Relaxed structures from a DFT study of these cases:
- (cyclopentadienyl)tris(dimethylamido)hafnium adsorbed on a full inhibitor layer of trimethoxy(propyl)silane (bound by Si(nPr)(OMe)3 → SiC6H15O3* + ½ H2; 1.9 per nm²) on bare Ru(0001)
- the reaction HfCp(NMe2)3 → C11H22HfN3* + H* (by C-H scission; HfCp(NMe2)3 = (cyclopentadienyl)tris(dimethylamido)hafnium) at a full inhibitor layer of trimethoxy(propyl)silane (bound by Si(nPr)(OMe)3 → SiC6H15O3* + ½ H2; 1.9 per nm²) on bare Ru(0001)
- the reaction [C6H15O3Si]* + HfCp(NMe2)3 → NMe2* + [C6H15O3Si]Hf(C5H5)(NMe2)2* (HfCp(NMe2)3 = (cyclopentadienyl)tris(dimethylamido)hafnium) at a full inhibitor layer of trimethoxy(propyl)silane (bound by Si(nPr)(OMe)3 → SiC6H15O3* + ½ H2; 1.9 per nm²) on bare Ru(0001)
- the reaction HfCp(NMe2)3 → Hf(C5H5)(NMe2)2* + NMe2* (HfCp(NMe2)3 = (cyclopentadienyl)tris(dimethylamido)hafnium) at a full inhibitor layer of trimethoxy(propyl)silane (bound by Si(nPr)(OMe)3 → SiC6H15O3* + ½ H2; 1.9 per nm²) on bare Ru(0001)
- (cyclopentadienyl)tris(dimethylamido)hafnium adsorbed on a full inhibitor layer of trimethoxy(propyl)silane (bound by Si(nPr)(OMe)3 → SiC6H15O3* + ½ H2; 1.9 per nm²), less one molecule per cell, on bare Ru(0001)
- the reaction HfCp(NMe2)3 → C11H22HfN3* + H* (by C-H scission; HfCp(NMe2)3 = (cyclopentadienyl)tris(dimethylamido)hafnium) at a full inhibitor layer of trimethoxy(propyl)silane (bound by Si(nPr)(OMe)3 → SiC6H15O3* + ½ H2; 1.9 per nm²), less one molecule per cell, on bare Ru(0001)

They can include metastable forms and reference structures, such as a clean host or a free molecule. Learned potentials proposed many of the starting structures, and made any amorphous part.

A slab (C29H68HfN3O9Ru100Si3), relaxed in r2SCAN+rVV10 with the first 50 atoms held:
213
Lattice="13.485 0 0 -6.7425 11.6784 0 0 0 30" pbc="T T F"
Ru 0 1.557 6
Ru 2.697 1.557 6
Ru 5.394 1.557 6
Ru 8.091 1.557 6
Ru 10.788 1.557 6
Ru -1.349 3.893 6
Ru 1.348 3.893 6
Ru 4.045 3.893 6
Ru 6.742 3.893 6
Ru 9.439 3.893 6
Ru -2.697 6.229 6
Ru 0 6.229 6
Ru 2.697 6.229 6
Ru 5.394 6.229 6
Ru 8.091 6.229 6
Ru -4.046 8.564 6
Ru -1.349 8.564 6
Ru 1.348 8.564 6
Ru 4.045 8.564 6
Ru 6.742 8.564 6
Ru -5.394 10.9 6
Ru -2.697 10.9 6
Ru 0 10.9 6
Ru 2.697 10.9 6
Ru 5.394 10.9 6
Ru 1.348 0.779 8.126
Ru 4.045 0.779 8.126
Ru 6.742 0.779 8.126
Ru 9.439 0.779 8.126
Ru 12.136 0.779 8.126
Ru 0 3.114 8.126
Ru 2.697 3.114 8.126
Ru 5.394 3.114 8.126
Ru 8.091 3.114 8.126
Ru 10.788 3.114 8.126
Ru -1.349 5.45 8.126
Ru 1.348 5.45 8.126
Ru 4.045 5.45 8.126
Ru 6.742 5.45 8.126
Ru 9.439 5.45 8.126
Ru -2.697 7.786 8.126
Ru 0 7.786 8.126
Ru 2.697 7.786 8.126
Ru 5.394 7.786 8.126
Ru 8.091 7.786 8.126
Ru -4.046 10.121 8.126
Ru -1.349 10.121 8.126
Ru 1.348 10.121 8.126
Ru 4.045 10.121 8.126
Ru 6.742 10.121 8.126
Ru 2.677 1.559 10.228
Ru 10.79 1.563 10.248
Ru 1.327 3.899 10.247
Ru 4.044 3.888 10.234
Ru -0.005 6.227 10.248
Ru 5.392 6.227 10.24
Ru -1.345 8.564 10.242
Ru 4.049 8.567 10.24
Ru 8.086 1.549 10.268
Ru 0.007 1.556 10.252
Ru 5.413 1.562 10.26
Ru -1.35 3.899 10.26
Ru 6.734 3.88 10.264
Ru 9.448 3.896 10.253
Ru -2.684 6.224 10.25
Ru 2.685 6.224 10.251
Ru 8.089 6.237 10.257
Ru -4.059 8.56 10.267
Ru 1.342 8.565 10.253
Ru 6.748 8.564 10.256
Ru -5.391 10.899 10.26
Ru -2.691 10.888 10.252
Ru 0.001 10.91 10.261
Ru 2.693 10.895 10.255
Ru 5.393 10.898 10.25
Ru 4.035 0.755 12.249
Ru 1.326 0.795 12.281
Ru 9.49 0.779 12.324
Ru 12.155 0.773 12.265
Ru 0.004 3.1 12.33
Ru 2.718 3.116 12.324
Ru 8.11 3.137 12.29
Ru 10.776 3.116 12.276
Ru 6.742 5.422 12.293
Ru 9.428 5.428 12.278
Ru 1.339 5.472 12.291
Ru 4.025 5.498 12.278
Ru -2.664 7.788 12.28
Ru -0.003 7.772 12.289
Ru 2.709 7.768 12.288
Ru 5.349 7.785 12.282
Ru -4.014 10.107 12.335
Ru -1.343 10.099 12.279
Ru 1.338 10.083 12.336
Ru 4.065 10.098 12.268
Ru 6.724 10.139 12.347
Ru 6.762 0.816 12.41
Ru 5.298 3.135 12.361
Ru 8.058 7.74 12.369
Ru -1.354 5.46 12.466
N 3.9 3.018 14.065
H 4.112 0.876 14.204
C 7.981 7.458 14.545
O 9.678 0.551 14.567
C 6.826 0.956 14.627
H -2.823 4.997 14.632
H 3.818 5.081 14.553
H 6.755 5.676 14.562
H -2.591 7.522 14.619
O -3.973 9.992 14.61
H 11.678 0.875 14.725
H 8.658 3.148 14.677
C -1.837 5.5 14.669
H 5.831 7.15 14.72
H 2.072 8.173 14.726
O 1.358 10.076 14.654
O 6.891 10.144 14.712
C 3.782 1.765 14.788
H 6.128 2.997 14.8
H 8.886 6.883 14.77
H -1.921 10.004 14.752
H 5.938 0.365 14.864
H 0.644 1.214 14.89
O -0.301 3.017 14.885
H 1.563 5.994 14.852
H 4.891 10.446 14.875
C 3.823 4.095 15.041
H 2.759 1.566 15.11
C 6.768 6.677 15.054
Si 8.17 9.158 15.134
Si 1.494 11.66 15.144
C 10.756 1.168 15.239
H 10.664 2.254 15.157
H 3.257 9.395 15.185
C -2.004 6.886 15.31
C 2.21 9.109 15.273
C 6.763 2.31 15.364
H -1.037 7.403 15.364
C -2.794 10.182 15.395
C 5.699 10.058 15.495
C 0.357 1.984 15.616
C 8.083 3.016 15.609
H 2.905 4.006 15.639
Si -0.765 4.405 15.604
H 4.44 1.749 15.665
H 4.683 4.061 15.726
H 5.467 9.025 15.765
H -2.768 11.201 15.781
C 1.428 6.095 15.937
H 7.911 4.016 16.016
H 1.249 2.375 16.114
H 0.944 7.042 16.157
H -2.774 9.486 16.231
H 10.775 0.845 16.284
H 6.286 2.173 16.349
H 8.703 2.461 16.316
H 1.94 8.998 16.329
H -0.314 1.548 16.36
O 0.586 5.035 16.428
H 2.392 6.032 16.44
H 5.803 10.659 16.405
C 6.702 6.448 16.566
H -3.717 6.488 16.582
C -2.696 6.862 16.673
H 5.868 5.788 16.822
O -5.233 9.264 16.791
H -5.305 11.357 16.803
O 1.795 11.588 16.779
H 10.191 4.26 16.924
H 7.621 5.985 16.938
H 6.584 7.389 17.107
H -2.764 7.846 17.141
O -1.271 3.893 17.199
H -2.166 6.21 17.365
H 6.603 0.177 17.507
H 10.581 2.637 17.518
C -5.149 10.501 17.472
H 3.436 2.182 17.565
C 10.842 3.689 17.583
H 0.46 10.185 17.554
C 0.751 11.238 17.668
H 4.38 4.31 17.893
H -0.413 7.456 17.938
H -4.165 10.613 17.94
H 12.165 1.6 18.148
H -5.91 10.534 18.258
H 1.912 1.735 18.355
C 2.799 2.362 18.441
N 2.446 3.774 18.549
H 10.718 4.028 18.612
Hf 0.484 4.373 18.56
C 3.679 4.523 18.71
H 3.512 5.598 18.726
H 1.102 11.387 18.691
C -0.091 6.893 18.8
H 2.109 7.163 18.762
C 12.509 1.545 19.176
C 1.24 6.724 19.229
H 13.04 0.588 19.29
H 3.368 2.035 19.325
N -0.1 2.647 19.506
H 4.191 4.244 19.646
H -2.005 6.093 19.608
C -0.929 6.164 19.672
H 11.626 1.498 19.832
C 1.231 5.899 20.382
C -0.113 5.557 20.658
H 1.035 1.412 20.789
C 0.519 2.383 20.797
H 2.097 5.587 20.944
H 1.262 3.14 21.05
H -0.459 4.936 21.47
H -0.226 2.348 21.606

A slab (C18H45O9Ru100Si3), relaxed in r2SCAN+rVV10 with the first 50 atoms held:
175
Lattice="13.485 0 0 -6.7425 11.6784 0 0 0 27.5" pbc="T T F"
Ru 0 1.557 6
Ru 2.697 1.557 6
Ru 5.394 1.557 6
Ru 8.091 1.557 6
Ru 10.788 1.557 6
Ru -1.349 3.893 6
Ru 1.348 3.893 6
Ru 4.045 3.893 6
Ru 6.742 3.893 6
Ru 9.439 3.893 6
Ru -2.697 6.229 6
Ru 0 6.229 6
Ru 2.697 6.229 6
Ru 5.394 6.229 6
Ru 8.091 6.229 6
Ru -4.046 8.564 6
Ru -1.349 8.564 6
Ru 1.348 8.564 6
Ru 4.045 8.564 6
Ru 6.742 8.564 6
Ru -5.394 10.9 6
Ru -2.697 10.9 6
Ru 0 10.9 6
Ru 2.697 10.9 6
Ru 5.394 10.9 6
Ru 1.348 0.779 8.126
Ru 4.045 0.779 8.126
Ru 6.742 0.779 8.126
Ru 9.439 0.779 8.126
Ru 12.136 0.779 8.126
Ru 0 3.114 8.126
Ru 2.697 3.114 8.126
Ru 5.394 3.114 8.126
Ru 8.091 3.114 8.126
Ru 10.788 3.114 8.126
Ru -1.349 5.45 8.126
Ru 1.348 5.45 8.126
Ru 4.045 5.45 8.126
Ru 6.742 5.45 8.126
Ru 9.439 5.45 8.126
Ru -2.697 7.786 8.126
Ru 0 7.786 8.126
Ru 2.697 7.786 8.126
Ru 5.394 7.786 8.126
Ru 8.091 7.786 8.126
Ru -4.046 10.121 8.126
Ru -1.349 10.121 8.126
Ru 1.348 10.121 8.126
Ru 4.045 10.121 8.126
Ru 6.742 10.121 8.126
Ru 2.69 1.555 10.245
Ru 5.396 1.555 10.249
Ru -2.687 6.225 10.249
Ru -0.003 6.225 10.242
Ru 5.388 6.229 10.239
Ru -1.348 8.569 10.24
Ru 4.044 8.565 10.249
Ru -2.695 10.904 10.248
Ru 0.001 1.557 10.254
Ru 8.088 1.555 10.256
Ru 10.789 1.558 10.254
Ru -1.345 3.896 10.256
Ru 1.344 3.895 10.252
Ru 4.044 3.894 10.257
Ru 6.739 3.892 10.258
Ru 9.443 3.895 10.254
Ru 2.695 6.227 10.255
Ru 8.089 6.238 10.259
Ru -4.056 8.565 10.267
Ru 1.346 8.562 10.258
Ru 6.748 8.564 10.259
Ru -5.396 10.899 10.266
Ru 0.002 10.906 10.251
Ru 2.69 10.896 10.262
Ru 5.389 10.904 10.252
Ru 1.358 0.796 12.288
Ru 4.014 0.802 12.279
Ru 9.467 0.786 12.338
Ru 12.137 0.777 12.27
Ru 2.713 3.112 12.289
Ru 5.36 3.125 12.31
Ru 8.113 3.142 12.285
Ru 10.772 3.111 12.278
Ru 6.728 5.426 12.299
Ru 9.429 5.432 12.286
Ru 1.372 5.467 12.297
Ru 4.026 5.452 12.298
Ru -2.674 7.796 12.287
Ru 0.002 7.778 12.28
Ru 2.713 7.768 12.293
Ru 5.345 7.779 12.287
Ru -4.023 10.135 12.34
Ru -1.352 10.11 12.268
Ru 1.335 10.086 12.34
Ru 4.052 10.106 12.277
Ru 6.704 10.138 12.343
Ru 6.718 0.814 12.353
Ru 0.006 3.111 12.35
Ru -1.376 5.461 12.382
Ru 8.065 7.748 12.363
H -2.423 7.652 14.434
C 6.526 0.906 14.521
H 5.543 2.872 14.478
C -1.791 5.563 14.53
H 6.68 5.75 14.497
C 7.952 7.512 14.538
O 9.473 0.666 14.584
O -0.064 3.158 14.612
H -2.829 5.192 14.65
O -4.095 10.024 14.571
O 6.756 10.146 14.638
O 1.221 10.153 14.598
H 5.707 0.2 14.677
H 8.033 3.29 14.747
H 5.792 7.256 14.654
H 4.745 10.519 14.746
H 1.644 5.95 14.753
H 8.852 6.96 14.843
H 0.374 1.172 14.941
H -0.737 7.427 14.861
H 1.448 8.154 14.92
H 11.39 1.28 14.961
C 6.713 6.749 14.998
C -1.737 7.007 15.041
H -2.095 10.156 14.987
Si 8.017 0.064 15.108
H 1.748 2.284 15.111
H 10.162 2.548 15.096
Si 8.054 9.216 15.137
C 6.173 2.249 15.161
H -3.034 11.66 15.221
C 10.38 1.5 15.313
C 0.682 2.153 15.32
H 2.901 9.107 15.259
C 1.812 9.086 15.353
C 5.557 10.23 15.421
C -3.04 10.574 15.353
Si -0.743 4.408 15.501
C 7.363 3.081 15.599
H 2.352 4.547 15.566
C 1.748 5.446 15.728
H 5.318 9.269 15.882
H 5.506 2.091 16.023
H 7.05 4.044 15.998
H 5.673 10.995 16.192
O 0.491 5.135 16.302
H 10.29 1.302 16.381
H 0.484 2.224 16.392
H 7.949 2.568 16.369
H 2.284 6.119 16.403
H 1.52 9.163 16.402
H -3.171 10.314 16.404
C 6.604 6.503 16.504
C -2.12 7.23 16.505
O 8.246 0.001 16.742
O -1.562 3.568 16.653
H 5.753 5.856 16.734
H -3.145 6.909 16.704
H -2.045 8.287 16.771
O -5.388 9.345 16.777
H 10.077 4.5 16.886
H 7.513 6.03 16.886
H -5.46 11.439 16.875
H 6.483 7.442 17.048
H -1.447 6.676 17.164
H 6.406 0.581 17.527
C 10.861 4.007 17.472
H -0.07 10.504 17.451
C -5.477 10.552 17.518
C 0.416 11.471 17.629
H 10.427 3.134 17.964
H 7.082 10.56 18.097
H -2.273 4.701 18.241
H -4.636 10.612 18.213
H 0.801 11.482 18.649

A slab (C23H53HfN3O6Ru100Si2), relaxed in r2SCAN+rVV10 with the first 50 atoms held:
188
Lattice="13.485 0 0 -6.7425 11.6784 0 0 0 27.5" pbc="T T F"
Ru 0 1.557 6
Ru 2.697 1.557 6
Ru 5.394 1.557 6
Ru 8.091 1.557 6
Ru 10.788 1.557 6
Ru -1.349 3.893 6
Ru 1.348 3.893 6
Ru 4.045 3.893 6
Ru 6.742 3.893 6
Ru 9.439 3.893 6
Ru -2.697 6.229 6
Ru 0 6.229 6
Ru 2.697 6.229 6
Ru 5.394 6.229 6
Ru 8.091 6.229 6
Ru -4.046 8.564 6
Ru -1.349 8.564 6
Ru 1.348 8.564 6
Ru 4.045 8.564 6
Ru 6.742 8.564 6
Ru -5.394 10.9 6
Ru -2.697 10.9 6
Ru 0 10.9 6
Ru 2.697 10.9 6
Ru 5.394 10.9 6
Ru 1.348 0.779 8.126
Ru 4.045 0.779 8.126
Ru 6.742 0.779 8.126
Ru 9.439 0.779 8.126
Ru 12.136 0.779 8.126
Ru 0 3.114 8.126
Ru 2.697 3.114 8.126
Ru 5.394 3.114 8.126
Ru 8.091 3.114 8.126
Ru 10.788 3.114 8.126
Ru -1.349 5.45 8.126
Ru 1.348 5.45 8.126
Ru 4.045 5.45 8.126
Ru 6.742 5.45 8.126
Ru 9.439 5.45 8.126
Ru -2.697 7.786 8.126
Ru 0 7.786 8.126
Ru 2.697 7.786 8.126
Ru 5.394 7.786 8.126
Ru 8.091 7.786 8.126
Ru -4.046 10.121 8.126
Ru -1.349 10.121 8.126
Ru 1.348 10.121 8.126
Ru 4.045 10.121 8.126
Ru 6.742 10.121 8.126
Ru -0.009 1.546 10.247
Ru 5.404 1.556 10.247
Ru 8.092 1.557 10.24
Ru 4.038 3.89 10.25
Ru 9.44 3.892 10.25
Ru -2.696 6.223 10.238
Ru 5.392 6.226 10.242
Ru 4.045 8.563 10.235
Ru 6.75 8.566 10.242
Ru -5.399 10.892 10.244
Ru 5.391 10.906 10.239
Ru 2.688 1.561 10.257
Ru 10.783 1.554 10.265
Ru -1.348 3.893 10.252
Ru 1.344 3.895 10.264
Ru 6.744 3.887 10.257
Ru -0.002 6.224 10.257
Ru 2.695 6.223 10.251
Ru 8.093 6.232 10.251
Ru -4.054 8.561 10.252
Ru -1.346 8.571 10.261
Ru 1.341 8.556 10.251
Ru -2.706 10.895 10.259
Ru 0.004 10.912 10.256
Ru 2.689 10.907 10.273
Ru 1.35 0.777 12.285
Ru 3.999 0.808 12.297
Ru 12.121 0.78 12.285
Ru -0.008 3.079 12.332
Ru 2.723 3.107 12.284
Ru 5.384 3.141 12.295
Ru 8.086 3.139 12.294
Ru 10.763 3.106 12.28
Ru 4.055 5.428 12.29
Ru 6.755 5.393 12.292
Ru 9.429 5.421 12.289
Ru -2.697 7.787 12.294
Ru 0.006 7.784 12.274
Ru 2.705 7.763 12.268
Ru 5.371 7.777 12.315
Ru -4.031 10.138 12.285
Ru -1.34 10.138 12.321
Ru 1.381 10.06 12.32
Ru 4.052 10.145 12.269
Ru 6.689 0.771 12.355
Ru 9.44 0.795 12.357
Ru -1.38 5.464 12.354
Ru 1.376 5.463 12.353
Ru 8.101 7.772 12.426
Ru 6.73 10.144 12.434
C 6.099 0.06 14.313
H -1.009 10.656 14.294
C 7.15 7.455 14.41
H -2.45 7.573 14.374
C 5.784 8.056 14.423
C 5.979 9.539 14.429
H 4.139 1.018 14.539
C -1.575 5.58 14.521
C 8.148 8.528 14.488
C 7.419 9.83 14.48
O -0.075 3.116 14.596
O 1.403 9.929 14.552
O 9.099 0.722 14.694
O 1.289 5.462 14.701
H 1.398 1.685 14.831
H 5.858 2.846 14.814
H -2.479 4.996 14.751
H 7.337 6.447 14.762
H 2.207 8.068 14.776
H 5.222 10.221 14.802
H 3.28 5.851 14.946
H -0.792 7.565 14.934
H -4.357 8.41 14.934
H -5.643 10.736 14.895
C -1.736 7.008 15.031
H 4.95 7.595 14.954
Si 1.022 11.473 15.045
C 5.068 0.847 15.131
Si -0.121 4.697 15.137
H 10.589 2.026 15.191
H 8.956 2.722 15.249
H -0.253 1.192 15.287
C 0.472 2.011 15.323
H 2.822 4.186 15.322
C 2.256 9.044 15.275
H 3.287 9.403 15.278
C 2.511 5.231 15.418
C 9.553 1.832 15.48
C 5.554 2.192 15.644
H 4.732 0.236 15.98
H -3.869 10.202 16.046
H 4.769 2.707 16.206
H 5.618 5.789 16.179
H 6.421 2.076 16.305
H 1.896 8.95 16.302
H 0.684 2.301 16.353
H 9.484 1.585 16.541
H 2.378 5.5 16.468
H -3.239 6.618 16.547
C -2.285 7.146 16.45
Hf 6.773 8.616 16.624
H 7.003 4.813 16.673
H -2.459 8.196 16.705
O 1.069 11.481 16.693
O 0.024 4.579 16.782
H -0.47 10.071 16.882
H 5.444 11.256 16.923
C 6.292 5.581 17.015
C -4.134 10.488 17.066
H -4.279 11.581 17.077
H -1.588 6.732 17.183
H 3.726 10.873 17.156
H -2.003 4.412 17.257
H -1.036 2.948 17.53
N 6.972 6.778 17.475
N -5.309 9.79 17.543
C 4.74 10.69 17.544
C 0.118 10.781 17.478
C -1.023 4.043 17.577
N 5.082 9.28 17.561
H -3.261 10.279 17.703
H 5.689 5.13 17.819
H -0.569 11.488 17.951
H 3.141 8.637 18.12
H 8.576 5.689 18.322
H 0.645 10.226 18.258
H 4.452 7.477 18.423
C 4.194 8.538 18.427
H -0.857 4.344 18.612
C 7.845 6.468 18.59
H 4.782 11.123 18.557
H 8.401 7.352 18.904
C -5.548 10.136 18.937
H -5.674 11.221 19.067
H 7.036 9.646 19.314
H 7.275 6.091 19.453
H 4.253 8.896 19.468
H -4.706 9.827 19.573

A slab (C23H53HfN3O6Ru100Si2), relaxed in r2SCAN+rVV10 with the first 50 atoms held:
188
Lattice="13.485 0 0 -6.7425 11.6784 0 0 0 27.5" pbc="T T F"
Ru 0 1.557 6
Ru 2.697 1.557 6
Ru 5.394 1.557 6
Ru 8.091 1.557 6
Ru 10.788 1.557 6
Ru -1.349 3.893 6
Ru 1.348 3.893 6
Ru 4.045 3.893 6
Ru 6.742 3.893 6
Ru 9.439 3.893 6
Ru -2.697 6.229 6
Ru 0 6.229 6
Ru 2.697 6.229 6
Ru 5.394 6.229 6
Ru 8.091 6.229 6
Ru -4.046 8.564 6
Ru -1.349 8.564 6
Ru 1.348 8.564 6
Ru 4.045 8.564 6
Ru 6.742 8.564 6
Ru -5.394 10.9 6
Ru -2.697 10.9 6
Ru 0 10.9 6
Ru 2.697 10.9 6
Ru 5.394 10.9 6
Ru 1.348 0.779 8.126
Ru 4.045 0.779 8.126
Ru 6.742 0.779 8.126
Ru 9.439 0.779 8.126
Ru 12.136 0.779 8.126
Ru 0 3.114 8.126
Ru 2.697 3.114 8.126
Ru 5.394 3.114 8.126
Ru 8.091 3.114 8.126
Ru 10.788 3.114 8.126
Ru -1.349 5.45 8.126
Ru 1.348 5.45 8.126
Ru 4.045 5.45 8.126
Ru 6.742 5.45 8.126
Ru 9.439 5.45 8.126
Ru -2.697 7.786 8.126
Ru 0 7.786 8.126
Ru 2.697 7.786 8.126
Ru 5.394 7.786 8.126
Ru 8.091 7.786 8.126
Ru -4.046 10.121 8.126
Ru -1.349 10.121 8.126
Ru 1.348 10.121 8.126
Ru 4.045 10.121 8.126
Ru 6.742 10.121 8.126
Ru -0.009 1.546 10.247
Ru 5.403 1.556 10.247
Ru 8.092 1.557 10.24
Ru 4.037 3.889 10.25
Ru -2.697 6.224 10.238
Ru 5.392 6.226 10.241
Ru 4.045 8.562 10.235
Ru 6.749 8.566 10.242
Ru -5.4 10.892 10.244
Ru 5.392 10.905 10.239
Ru 2.688 1.561 10.257
Ru 10.783 1.554 10.265
Ru -1.348 3.893 10.252
Ru 1.345 3.895 10.265
Ru 6.744 3.887 10.258
Ru 9.44 3.891 10.25
Ru -0.003 6.224 10.257
Ru 2.694 6.222 10.25
Ru 8.092 6.231 10.251
Ru -4.054 8.56 10.253
Ru -1.347 8.571 10.263
Ru 1.341 8.556 10.25
Ru -2.705 10.895 10.259
Ru 0.005 10.912 10.256
Ru 2.689 10.907 10.273
Ru 1.351 0.777 12.284
Ru 3.999 0.809 12.296
Ru 12.121 0.78 12.284
Ru -0.008 3.079 12.332
Ru 2.722 3.107 12.283
Ru 5.383 3.141 12.295
Ru 8.086 3.139 12.294
Ru 10.763 3.106 12.28
Ru 4.054 5.428 12.289
Ru 6.755 5.392 12.293
Ru 9.429 5.42 12.289
Ru -2.698 7.787 12.295
Ru 0.006 7.784 12.274
Ru 2.704 7.764 12.267
Ru 5.369 7.779 12.316
Ru -4.03 10.14 12.284
Ru -1.341 10.137 12.321
Ru 1.381 10.059 12.32
Ru 4.052 10.146 12.269
Ru 6.689 0.771 12.354
Ru 9.44 0.795 12.358
Ru -1.38 5.464 12.353
Ru 1.376 5.463 12.353
Ru 8.101 7.771 12.423
Ru 6.73 10.145 12.435
C 6.093 0.057 14.312
H -1.014 10.653 14.295
C 7.121 7.449 14.406
H -2.454 7.569 14.379
C 5.767 8.07 14.426
C 5.984 9.549 14.436
H 4.133 1.019 14.534
C -1.576 5.575 14.519
C 8.135 8.504 14.488
C 7.427 9.817 14.481
O -0.079 3.118 14.595
O 1.401 9.929 14.556
O 9.09 0.722 14.702
H -2.479 4.985 14.743
O 1.291 5.461 14.694
H 7.293 6.435 14.748
H 5.86 2.842 14.809
H 2.248 8.085 14.767
H 5.236 10.242 14.808
H 1.399 1.698 14.869
H 3.285 5.835 14.93
H 4.923 7.617 14.948
H -4.372 8.369 14.935
H -5.619 10.717 14.891
C -1.749 6.998 15.041
H -0.806 7.558 14.963
Si 1.014 11.472 15.048
C 5.061 0.846 15.126
Si -0.12 4.697 15.136
H -0.266 1.177 15.232
H 10.584 2.016 15.213
H 8.958 2.728 15.236
C 0.446 2.003 15.322
H 2.812 4.182 15.341
C 2.263 9.054 15.282
H 3.285 9.438 15.312
C 2.511 5.232 15.415
C 9.541 1.835 15.485
C 5.55 2.191 15.639
H 4.723 0.237 15.975
H -3.846 10.163 16.025
H 4.766 2.71 16.198
H 5.539 5.838 16.228
H 6.414 2.071 16.302
H 1.884 8.934 16.3
H 0.602 2.272 16.368
H 9.452 1.599 16.548
H 2.38 5.523 16.459
H -3.272 6.576 16.527
C -2.319 7.11 16.454
H 6.929 4.827 16.632
Hf 6.776 8.617 16.628
H -2.5 8.153 16.727
O 1.054 11.477 16.697
O 0.036 4.589 16.78
H -0.48 10.06 16.881
H 5.474 11.268 16.924
C 6.249 5.6 17.025
C -4.106 10.458 17.043
H -4.242 11.553 17.046
H -1.991 4.21 17.133
H -1.632 6.683 17.187
H 3.754 10.895 17.152
N 6.97 6.777 17.474
N -5.283 9.775 17.532
C 4.766 10.71 17.546
C 0.092 10.783 17.476
C -1.007 4.081 17.597
N 5.098 9.298 17.575
H -3.231 10.248 17.679
H -0.857 3.015 17.799
H 5.679 5.143 17.848
H -0.608 11.492 17.927
H 3.154 8.68 18.148
H 8.586 5.648 18.242
H 0.609 10.244 18.273
H -1.001 4.618 18.547
C 7.881 6.436 18.55
H 4.453 7.508 18.455
C 4.207 8.571 18.452
H 4.805 11.149 18.556
H 8.464 7.306 18.854
C -5.51 10.131 18.925
H -5.631 11.218 19.049
H 7.077 9.646 19.315
H 7.338 6.056 19.428
H 4.274 8.938 19.489
H -4.66 9.825 19.554
